Relaxed structures from a DFT study of these cases:
- an O vacancy with 2 Y in place of 2 Hf beside it near the interface of amorphous HfO2 on amorphous InGaZnO4
- an O vacancy near the interface of amorphous HfO2 on amorphous InGaZnO4

They can include metastable forms and reference structures, such as a clean host or a free molecule. Learned potentials proposed many of the starting structures, and made any amorphous part.

A periodic cell (Ga20Hf38In20O159Y2Zn20), relaxed in r2SCAN:
259
Lattice="11 0 0 0 11 0 0 0 26.3517" pbc="T T T"
O 7.842 1.091 0.046
O 6.032 8.429 0.123
In 1.711 9.351 0.225
O 5.179 0.104 0.447
O 4.349 5.739 0.447
Ga 0.865 4.367 0.723
O 3.413 8.294 0.682
In 9.508 2.201 0.875
O 10.39 5.646 0.92
Zn 5.241 2.047 0.984
O 0.195 8.005 1.125
O 7.618 9.814 1.543
Zn 6.956 7.522 1.615
O 7.165 5.453 1.703
In 4.847 9.584 1.813
In 1.883 1.078 1.899
In 9.688 9.59 1.871
O 0.743 10.325 1.852
O 0.744 2.863 1.975
O 1.827 5.37 2.028
Zn 7.268 0.631 2.078
O 3.664 2.188 2.194
Ga 8.981 5.542 2.238
In 3.627 6.61 2.229
O 6.629 2.45 2.33
O 8.768 7.481 2.317
Ga 0.631 6.795 2.471
O 9.261 0.896 2.641
O 9.227 3.698 2.62
O 5.332 7.769 2.816
O 3.216 10.486 2.799
Zn 2.975 3.798 2.939
Zn 6.18 4.218 2.897
O 1.978 7.837 3.142
O 5.845 10.884 3.392
O 4.518 4.899 3.495
Ga 1.658 9.641 3.554
Zn 4.239 0.976 3.704
O 10.445 5.957 3.66
Zn 8.194 2.463 3.834
In 0.11 3.878 3.773
O 10.309 9.3 3.93
O 1.253 0.63 4.087
O 7.612 5.987 4.534
In 9.099 7.608 4.536
In 10.225 0.379 4.585
O 1.992 3.967 4.624
In 5.75 7.138 4.783
Ga 6.84 10.352 4.815
O 6.805 3.23 5.011
O 3.646 6.749 4.997
O 7.258 8.621 4.988
O 10.177 2.642 5.144
O 8.198 0.618 5.21
O 3.774 1.771 5.408
O 2.185 9.469 5.391
In 3.603 4.747 5.667
Ga 7.252 4.78 5.872
Zn 5.509 2.09 6.044
In 2.086 0.577 6.075
Ga 3.006 8.007 6.117
O 5.984 0.035 6.311
O 5.594 5.487 6.375
O 9.9 7.504 6.492
O 0.03 10.707 6.472
O 4.77 8.375 6.758
Zn 0.373 8.777 6.787
Ga 10.662 3.051 6.884
Ga 7.84 0.89 7.064
O 8.396 4.848 7.306
O 0.15 4.757 7.365
O 1.811 7.452 7.367
O 1.058 1.919 7.516
Ga 4.934 10.065 7.478
Ga 9.816 6.05 7.578
O 9.292 2.079 7.721
O 6.57 2.163 7.668
O 3.217 10.709 7.734
O 3.193 4.432 7.765
Zn 5.506 6.847 7.802
O 8.581 10.518 8.034
Zn 1.734 5.717 8.23
In 10.51 0.365 8.428
Zn 2.352 2.79 8.59
O 7.191 7.189 8.669
In 7.848 3.419 8.834
O 0.673 9.514 8.808
O 5.882 10.315 9.005
In 7.679 9.091 9.2
O 10.416 6.656 9.309
Ga 2.447 9.975 9.269
Zn 5.715 1.282 9.403
O 4.137 2.537 9.38
O 4.574 6.267 9.404
Ga 4.451 4.392 9.577
O 9.418 3.972 10.023
O 3.761 8.865 9.957
O 6.324 4.38 10.091
Ga 0.001 8.302 10.058
O 7.403 1.881 10.247
O 2.138 5.78 10.197
O 2.089 0.335 10.396
O 10.174 0.821 10.458
O 1.568 2.972 10.488
O 9.383 9.042 10.54
In 6.438 6.558 10.612
Ga 3.23 7.214 10.686
Ga 9.753 5.622 10.751
O 6.627 8.765 11.084
Ga 5.047 9.803 11.077
O 5.098 0.637 11.202
In 10.594 2.748 11.213
O 1.469 8.166 11.19
In 3.36 1.765 11.326
In 8.281 0.479 11.457
O 3.804 4.079 11.52
Ga 1.876 4.515 11.528
O 8.311 6.399 11.46
Zn 0.746 0.084 11.696
Zn 6.758 3.209 11.778
O 10.96 4.829 11.915
O 4.662 6.769 11.965
In 8.732 8.304 12.476
O 4.396 9.396 12.768
O 7.57 1.854 12.889
Ga 4.533 5.155 12.871
O 0.128 9.83 12.905
O 10.902 1.621 12.953
Ga 1.021 8.216 13.081
O 8.334 10.316 13.116
O 2.715 0.964 13.172
O 6.142 4.359 13.2
O 10.424 7.248 13.242
O 1.8 3.794 13.308
O 2.128 6.613 13.453
Zn 5.637 8.179 13.507
O 7.367 7.613 13.837
Zn 10.044 10.976 13.995
Y 0.375 5.42 14.108
Zn 3.395 10.304 14.069
Hf 1.491 2.097 14.288
Hf 7.207 1.25 14.737
O 4.29 5.425 14.691
O 1.945 8.747 14.737
O 5.321 2.255 15.088
O 7.635 3.103 15.338
Hf 3.081 7.01 15.279
Zn 8.358 7.095 15.347
O 4.769 8.154 15.323
Hf 5.904 4.242 15.361
O 0.751 0.296 15.473
O 8.997 0.722 15.492
O 0.033 2.983 15.576
O 2.763 2.528 15.845
O 6.014 10.881 15.754
O 10.056 6.121 15.854
O 1.73 5.514 15.993
O 3.355 10.641 15.98
O 7.18 5.665 16.104
Y 9.064 4.249 16.389
Hf 4.396 1.27 16.549
Hf 1.437 9.684 16.592
O 7.702 8.456 16.664
Hf 5.824 9.119 16.748
Hf 10.47 1.304 16.765
O 2.447 7.813 17.14
O 10.832 8.308 17.11
O 5.335 4.267 17.338
Hf 1.855 3.54 17.378
Hf 0.595 6.45 17.471
O 10.952 4.351 17.688
O 5.168 7.47 17.93
O 10.398 10.631 17.884
O 5.76 1.5 18.034
O 0.987 1.891 18.213
O 9.3 2.134 18.207
Hf 6.66 6.024 18.188
Hf 9.075 8.864 18.153
O 3.376 2.388 18.311
O 8.219 4.604 18.268
O 2.276 10.282 18.277
O 5.057 9.961 18.511
O 2.156 5.255 18.616
O 7.911 10.46 18.649
Hf 3.538 8.512 19.003
Hf 5.144 3.238 19.142
O 8.089 7.252 19.056
O 10.567 6.13 19.32
Hf 9.818 3.918 19.369
Hf 9.521 0.556 19.618
Hf 2.48 0.85 19.628
O 1.616 7.825 19.669
Hf 6.23 0.291 19.766
O 5.785 5.235 19.78
O 9.942 8.855 20.021
O 6.773 2.486 20.153
O 4.461 1.278 20.352
Hf 1.374 5.817 20.407
O 0.414 0.235 20.512
O 2.918 9.967 20.589
O 9.642 2.3 20.728
O 0.484 4.036 20.718
O 8.689 4.875 20.722
O 4.215 7.616 20.662
O 4.082 3.841 20.816
Hf 9.223 6.843 20.898
O 8.053 0.26 20.98
Hf 0.762 9.172 21.026
O 2.191 1.984 21.338
O 5.922 9.966 21.44
Hf 4.629 5.726 21.624
Hf 7.437 3.58 21.693
O 0.137 7.069 21.754
O 7.798 7.891 21.825
Hf 0.326 2.264 21.874
O 2.518 5.985 22.026
Hf 4.053 2.35 22.307
O 6.482 5.246 22.323
Hf 4.125 9.248 22.257
Hf 7.839 9.836 22.404
O 2.033 8.74 22.596
O 10.016 9.59 22.563
O 3.976 0.241 22.832
O 6.089 2.442 22.855
O 8.956 5.843 22.969
O 5.04 7.438 23.105
O 8.634 2.991 23.215
O 4.11 4.317 23.227
O 0.567 0.845 23.437
O 0.349 3.431 23.51
Hf 1.483 7.018 23.48
Hf 7.217 6.784 23.58
O 8.487 0.177 24.01
O 7.24 8.809 24.13
O 3.193 2.134 24.265
Hf 9.655 4.466 24.327
Hf 10.354 10.451 24.37
O 6.09 0.328 24.538
O 3.908 9.302 24.523
Hf 7.253 2.039 24.559
O 0.066 6.054 24.634
O 2.909 6.387 24.72
Hf 4.091 0.278 24.86
O 5.849 5.871 24.889
O 0.579 8.662 24.882
Hf 1.164 2.1 24.997
Hf 3.993 4.381 25.194
Hf 4.538 7.454 25.33
O 8.413 6.397 25.371
O 8.211 3.634 25.596
O 5.529 3.053 25.688
Hf 7.237 10.071 25.802
O 10.761 0.847 25.91
O 10.716 3.398 25.921
Hf 10.115 7.307 25.89
O 9.276 9.298 25.912
O 2.243 3.713 26.005
O 2.353 0.426 26.111
Zn 6.905 4.94 26.224

A periodic cell (Ga20Hf38In20O159Y2Zn20), relaxed in HSE06:
259
Lattice="11 0 0 0 11 0 0 0 26.3517" pbc="T T T"
O 7.859 1.13 0.048
O 6.029 8.455 0.124
In 1.695 9.361 0.237
O 4.329 5.765 0.439
O 5.188 0.114 0.454
Ga 0.838 4.369 0.708
O 3.403 8.319 0.67
In 9.547 2.164 0.895
O 10.38 5.65 0.896
Zn 5.236 2.055 0.986
O 0.165 8.013 1.131
O 7.652 9.833 1.518
Zn 6.937 7.49 1.589
O 7.16 5.434 1.68
In 4.854 9.585 1.8
In 1.877 1.071 1.901
In 9.684 9.558 1.885
O 0.736 10.321 1.863
O 0.729 2.851 1.955
O 1.814 5.384 1.994
Zn 7.272 0.635 2.08
O 3.641 2.183 2.185
Ga 8.975 5.534 2.208
In 3.609 6.628 2.209
O 8.741 7.462 2.317
O 6.587 2.435 2.377
Ga 0.618 6.793 2.462
O 9.223 3.696 2.604
O 9.253 0.915 2.666
O 5.319 7.764 2.795
O 3.225 10.49 2.77
Zn 2.963 3.813 2.892
Zn 6.177 4.226 2.902
O 1.967 7.842 3.115
O 5.856 10.854 3.392
O 4.5 4.913 3.476
Ga 1.7 9.648 3.542
O 10.437 5.946 3.636
Zn 4.256 0.976 3.685
Zn 8.198 2.461 3.841
In 0.09 3.867 3.756
O 10.236 9.286 3.934
O 1.246 0.601 4.087
O 7.595 5.958 4.53
In 9.064 7.582 4.529
In 10.224 0.35 4.586
O 1.972 3.97 4.563
In 5.737 7.115 4.753
Ga 6.839 10.329 4.822
O 6.817 3.207 5.044
O 3.64 6.78 4.972
O 7.226 8.59 4.983
O 10.186 2.625 5.131
O 8.207 0.576 5.228
O 3.783 1.715 5.408
O 2.215 9.476 5.367
In 3.553 4.786 5.61
Ga 7.227 4.772 5.884
In 2.091 0.555 6.07
Zn 5.511 2.068 6.06
Ga 3.009 8.018 6.117
O 5.996 0.009 6.322
O 5.572 5.497 6.335
O 9.872 7.465 6.477
O 0.036 10.683 6.471
O 4.754 8.357 6.785
Zn 0.34 8.748 6.781
Ga 10.67 3.016 6.871
Ga 7.844 0.864 7.069
O 8.34 4.844 7.342
O 1.79 7.449 7.332
O 0.106 4.728 7.356
O 1.067 1.896 7.511
Ga 4.937 10.045 7.483
O 3.11 4.435 7.624
Ga 9.787 6.02 7.572
O 6.582 2.132 7.693
O 9.299 2.058 7.717
O 3.22 10.686 7.734
Zn 5.501 6.812 7.797
O 8.588 10.505 8.053
Zn 1.724 5.709 8.192
In 10.515 0.345 8.421
Zn 2.378 2.838 8.532
O 7.169 7.201 8.683
O 0.672 9.497 8.81
In 7.863 3.38 8.854
O 5.887 10.296 9.005
In 7.682 9.086 9.21
O 10.411 6.624 9.298
Ga 2.447 9.953 9.26
Zn 5.725 1.271 9.412
O 4.146 2.588 9.381
O 4.596 6.202 9.408
Ga 4.518 4.373 9.733
Ga 0.007 8.267 10.041
O 3.754 8.838 9.957
O 9.416 3.941 10.05
O 6.379 4.369 10.169
O 2.169 5.745 10.183
O 7.411 1.862 10.277
O 2.083 0.305 10.39
O 10.179 0.824 10.447
O 1.597 2.964 10.486
O 9.396 9.003 10.527
In 6.456 6.571 10.616
Ga 9.757 5.599 10.746
Ga 3.235 7.187 10.683
O 6.626 8.759 11.079
Ga 5.044 9.786 11.063
O 5.049 0.62 11.162
In 10.634 2.741 11.199
O 1.47 8.123 11.175
In 3.332 1.74 11.299
In 8.306 0.495 11.482
Ga 1.886 4.507 11.532
O 8.324 6.389 11.454
O 3.819 4.069 11.578
Zn 0.72 0.071 11.672
Zn 6.785 3.214 11.836
O 10.975 4.824 11.904
O 4.671 6.752 11.95
In 8.762 8.28 12.461
O 4.419 9.403 12.768
O 10.898 1.625 12.942
O 7.51 1.801 12.926
Ga 4.551 5.171 12.905
O 0.189 9.828 12.92
Ga 1.044 8.205 13.069
O 8.406 10.281 13.072
O 2.723 0.989 13.167
O 6.153 4.373 13.246
O 10.449 7.244 13.229
O 1.782 3.797 13.313
O 2.149 6.614 13.457
Zn 5.671 8.217 13.526
O 7.396 7.626 13.828
Zn 3.396 10.32 14.048
Zn 10.064 10.956 14.002
Y 0.393 5.436 14.1
Hf 1.484 2.096 14.287
O 4.301 5.438 14.717
O 1.956 8.738 14.743
Hf 7.197 1.276 14.796
O 5.327 2.281 15.148
Hf 3.092 7.025 15.289
O 4.787 8.164 15.335
O 7.647 3.128 15.358
Hf 5.915 4.263 15.392
Zn 8.358 7.111 15.357
O 0.738 0.295 15.476
O 8.998 0.721 15.49
O 0.044 2.98 15.596
O 2.754 2.524 15.847
O 10.067 6.124 15.839
O 6.003 10.893 15.775
O 1.73 5.533 15.988
O 3.343 10.655 15.963
O 7.193 5.682 16.126
Y 9.076 4.273 16.394
Hf 4.38 1.271 16.572
Hf 1.461 9.689 16.585
O 7.719 8.482 16.666
Hf 10.463 1.304 16.771
Hf 5.837 9.12 16.767
O 2.461 7.825 17.146
O 10.842 8.316 17.115
Hf 1.841 3.538 17.37
O 5.356 4.298 17.372
Hf 0.598 6.455 17.466
O 10.947 4.363 17.686
O 5.191 7.482 17.943
O 10.389 10.637 17.894
O 5.752 1.51 18.049
O 0.984 1.898 18.215
O 9.303 2.134 18.212
Hf 6.666 6.016 18.212
Hf 9.085 8.873 18.16
O 3.373 2.398 18.307
O 8.232 4.611 18.267
O 2.291 10.297 18.273
O 5.056 9.972 18.511
O 2.141 5.26 18.607
O 7.911 10.461 18.663
Hf 3.543 8.526 19.013
O 8.101 7.26 19.061
Hf 5.139 3.241 19.158
O 10.572 6.139 19.322
Hf 9.824 3.918 19.371
Hf 9.527 0.555 19.627
Hf 2.478 0.855 19.637
O 1.624 7.834 19.671
Hf 6.233 0.302 19.773
O 5.797 5.232 19.808
O 9.944 8.871 20.029
O 6.764 2.494 20.168
O 4.455 1.29 20.355
Hf 1.37 5.827 20.401
O 0.428 0.237 20.514
O 2.92 9.973 20.588
O 9.668 2.297 20.715
O 0.483 4.047 20.719
O 8.693 4.876 20.717
O 4.214 7.625 20.667
O 4.085 3.85 20.828
Hf 9.223 6.847 20.897
O 8.053 0.271 20.983
Hf 0.767 9.175 21.025
O 2.193 1.993 21.344
O 5.926 9.978 21.44
Hf 4.623 5.737 21.642
Hf 7.421 3.611 21.695
O 0.141 7.083 21.747
O 7.81 7.903 21.833
Hf 0.33 2.276 21.878
O 2.511 5.993 22.022
Hf 4.053 2.359 22.315
O 6.475 5.269 22.34
Hf 4.13 9.26 22.259
Hf 7.842 9.844 22.404
O 2.034 8.75 22.594
O 10.014 9.603 22.572
O 3.985 0.255 22.839
O 6.091 2.469 22.868
O 8.947 5.848 22.955
O 5.035 7.452 23.102
O 8.645 2.995 23.181
O 4.1 4.325 23.23
O 0.558 0.86 23.442
O 0.353 3.436 23.514
Hf 1.485 7.029 23.474
Hf 7.217 6.803 23.585
O 8.483 0.189 24.017
O 7.225 8.836 24.124
O 3.193 2.137 24.276
Hf 9.65 4.478 24.308
Hf 10.355 10.456 24.374
Hf 7.275 2.052 24.544
O 3.92 9.317 24.509
O 6.09 0.364 24.557
O 0.064 6.067 24.617
O 2.911 6.404 24.712
Hf 4.093 0.285 24.866
O 5.842 5.908 24.894
O 0.588 8.675 24.891
Hf 1.161 2.105 24.996
Hf 3.968 4.41 25.193
O 8.417 6.434 25.348
Hf 4.535 7.477 25.328
O 8.186 3.673 25.528
O 5.515 3.112 25.723
Hf 7.247 10.095 25.798
O 10.775 0.84 25.915
O 10.687 3.386 25.917
Hf 10.113 7.318 25.873
O 9.279 9.303 25.887
O 2.217 3.731 25.99
O 2.353 0.42 26.117
Zn 6.845 4.893 26.214

A periodic cell (Ga20Hf38In20O159Y2Zn20), relaxed in HSE06:
259
Lattice="11 0 0 0 11 0 0 0 26.3517" pbc="T T T"
O 7.898 1.028 0.018
O 6.118 8.399 0.072
In 1.755 9.321 0.261
O 5.205 0.088 0.47
O 4.459 5.723 0.467
Ga 0.927 4.375 0.723
O 3.48 8.29 0.689
In 9.494 2.203 0.859
O 10.426 5.635 0.933
Zn 5.271 2.027 1.005
O 0.233 8.012 1.131
O 7.679 9.79 1.51
Zn 7.051 7.565 1.599
O 7.243 5.47 1.725
In 4.854 9.603 1.828
O 0.785 10.337 1.85
In 1.92 1.077 1.928
O 1.902 5.454 1.94
In 9.742 9.627 1.85
Zn 7.303 0.606 2.043
O 0.913 2.937 2.043
O 3.709 2.167 2.199
In 3.682 6.642 2.214
O 6.697 2.457 2.317
Ga 9.044 5.553 2.287
O 8.857 7.508 2.307
Ga 0.688 6.805 2.467
O 9.296 0.89 2.607
O 9.291 3.692 2.645
O 5.413 7.799 2.75
O 3.226 10.475 2.836
Zn 2.942 3.793 2.86
Zn 6.211 4.236 2.875
O 2 7.878 3.138
O 4.519 4.917 3.417
O 5.884 10.897 3.377
Ga 1.627 9.666 3.569
Zn 4.255 0.956 3.72
O 10.509 5.973 3.653
Zn 8.175 2.506 3.833
In 0.146 3.897 3.807
O 10.371 9.377 3.917
O 1.244 0.7 4.083
O 7.739 6.078 4.498
In 9.18 7.689 4.499
In 10.223 0.455 4.579
O 2.034 4.107 4.566
In 5.873 7.289 4.707
Ga 6.884 10.47 4.83
O 3.762 6.947 4.89
O 6.779 3.369 4.981
O 7.352 8.746 4.959
O 8.207 0.773 5.209
O 10.221 2.696 5.188
O 3.761 1.761 5.383
In 3.71 4.934 5.449
O 2.096 9.543 5.418
Ga 7.301 4.899 5.839
Zn 5.442 2.26 6.045
In 2.029 0.724 6.082
Ga 3.061 8.127 6.066
O 5.698 5.733 6.241
O 6.012 0.205 6.282
O 9.96 7.616 6.437
O 10.988 10.843 6.482
O 4.787 8.634 6.651
Zn 0.441 8.904 6.712
Ga 10.617 3.139 6.933
Ga 7.739 1.077 7.079
O 0.085 4.863 7.315
O 8.364 4.964 7.335
O 1.857 7.528 7.296
O 3.356 4.537 7.435
Ga 4.898 10.288 7.441
Ga 9.768 6.181 7.52
O 0.988 2.021 7.603
Zn 5.645 7.125 7.624
O 6.467 2.347 7.688
O 3.166 10.87 7.715
O 9.189 2.267 7.779
Zn 1.784 5.678 7.868
O 8.493 10.709 8.052
In 10.412 0.502 8.428
O 7.232 7.41 8.625
O 0.649 9.704 8.848
In 7.755 3.591 8.905
O 5.81 10.579 8.965
Ga 4.256 4.683 9.094
O 4.487 6.624 9.056
Zn 1.984 2.434 9.177
O 10.211 6.748 9.25
In 7.545 9.317 9.216
Ga 2.422 10.221 9.295
Zn 5.456 1.507 9.477
O 3.867 2.879 9.636
O 6.08 4.656 9.781
O 2.41 5.527 9.823
Ga 10.866 8.387 9.915
O 3.625 9.103 10.09
O 2.128 0.725 10.291
O 7.109 2.143 10.322
Ga 3.192 7.26 10.327
O 10.106 0.993 10.447
O 9.051 4.056 10.526
In 6.287 6.696 10.479
O 9.312 9.182 10.539
Ga 9.569 5.789 10.739
O 0.966 3.075 10.774
O 1.378 7.89 10.855
O 6.454 8.844 10.997
O 4.943 0.752 11.268
In 8.265 0.789 11.324
Ga 1.582 4.717 11.255
Ga 4.922 9.905 11.274
Zn 0.668 0.421 11.549
O 8.136 6.583 11.476
In 3.401 2.057 11.649
O 4.466 6.696 11.645
Zn 6.903 3.449 11.844
O 0.03 5.549 11.828
In 10.202 2.962 12.038
O 3.042 4.111 12.222
In 8.386 8.509 12.382
Ga 1.253 8.287 12.705
O 1.305 10.077 12.748
O 8.219 2.331 12.823
Ga 4.252 5.34 12.833
O 7.661 10.579 12.8
O 4.304 9.564 12.962
O 10.766 1.186 13.141
O 5.81 4.324 13.102
O 10.407 8.222 13.272
O 2.688 1.377 13.419
O 2.19 6.838 13.368
O 0.351 3.699 13.716
O 7.153 7.898 13.848
Zn 10.554 10.195 13.969
Zn 2.958 10.467 13.996
Y 0.225 5.879 14.062
Zn 5.655 8.983 14.115
Hf 7.336 0.781 14.505
Hf 1.144 2.03 14.509
O 4.122 5.489 14.695
O 5.576 2.084 14.938
O 1.908 8.79 14.948
O 9.394 5.714 15.012
Zn 7.864 6.803 15.148
O 8.94 10.676 15.139
Hf 5.499 4.127 15.264
Hf 3.061 7.183 15.328
O 0.517 0.129 15.545
O 6.136 10.539 15.569
O 8.272 2.082 15.704
O 4.791 8.16 15.66
O 2.603 2.615 15.902
O 1.5 5.913 15.906
O 3.188 10.85 16.039
O 6.901 5.222 16.084
O 10.994 2.497 16.189
Y 9.13 4.025 16.236
Hf 9.774 0.914 16.516
Hf 4.364 1.414 16.5
Hf 1.448 9.705 16.7
O 7.675 7.801 16.877
O 4.88 3.591 17.072
Hf 6.03 9.064 17.091
O 10.822 8.089 17.182
O 2.567 7.812 17.301
Hf 1.618 3.206 17.592
O 10.956 4.484 17.572
Hf 0.909 6.475 17.758
O 10.215 10.49 17.922
O 5.726 1.294 18.005
O 8.378 4.584 18.132
O 5.293 7.418 18.143
Hf 6.877 6.01 18.168
Hf 9.092 8.628 18.227
O 9.288 1.98 18.268
O 3.261 2.064 18.346
O 7.527 9.987 18.319
O 2.131 10.205 18.462
O 4.934 9.898 18.642
O 2.179 4.98 18.71
O 0.802 1.982 18.959
Hf 5.1 3.04 19.122
Hf 3.613 8.396 19.104
Hf 9.896 3.833 19.314
O 8.171 7.091 19.265
O 5.818 4.974 19.472
O 10.666 5.968 19.462
Hf 9.855 0.588 19.645
Hf 6.288 0.166 19.718
O 1.684 7.58 19.682
Hf 2.526 0.72 19.794
O 10.065 8.659 20.032
O 6.788 2.326 20.127
O 4.518 1.199 20.404
Hf 1.463 5.626 20.551
O 0.535 0.083 20.713
O 8.714 4.727 20.656
O 2.991 9.792 20.68
O 8.232 10.959 20.655
O 9.64 2.24 20.843
O 4.145 3.765 20.834
O 4.287 7.46 20.753
O 0.447 3.985 20.883
Hf 9.334 6.659 20.988
Hf 0.823 9.01 21.097
O 2.267 1.933 21.473
O 6.032 9.921 21.473
Hf 7.524 3.427 21.647
Hf 4.684 5.601 21.67
O 0.259 6.957 21.844
O 7.912 7.803 21.845
Hf 0.385 2.213 21.939
O 2.604 5.863 22.145
O 6.573 5.169 22.215
Hf 4.218 9.165 22.317
Hf 7.959 9.745 22.336
Hf 4.129 2.264 22.351
O 10.139 9.491 22.576
O 2.128 8.631 22.662
O 6.168 2.355 22.845
O 4.051 0.16 22.864
O 9.029 5.738 22.95
O 5.144 7.362 23.157
O 8.645 2.968 23.283
O 4.22 4.23 23.264
O 0.634 0.795 23.5
O 0.385 3.359 23.584
Hf 7.277 6.719 23.556
Hf 1.565 6.944 23.562
O 8.55 0.109 23.933
O 7.348 8.751 24.085
O 3.265 2.056 24.308
Hf 9.707 4.411 24.376
Hf 10.407 10.407 24.377
O 3.99 9.232 24.538
O 6.141 0.286 24.567
Hf 7.267 2.016 24.594
O 0.124 5.994 24.686
O 3.005 6.306 24.775
Hf 4.142 0.212 24.891
O 5.931 5.787 24.882
O 0.644 8.607 24.92
Hf 1.224 2.042 25.051
Hf 4.066 4.351 25.226
O 8.488 6.328 25.334
Hf 4.636 7.398 25.352
O 5.599 3.01 25.7
O 8.288 3.57 25.681
Hf 7.309 10.014 25.759
O 10.789 0.811 25.933
Hf 10.166 7.273 25.91
O 9.333 9.259 25.897
O 10.785 3.354 25.984
O 2.309 3.679 26.02
O 2.396 0.37 26.137
Zn 7.006 4.937 26.25
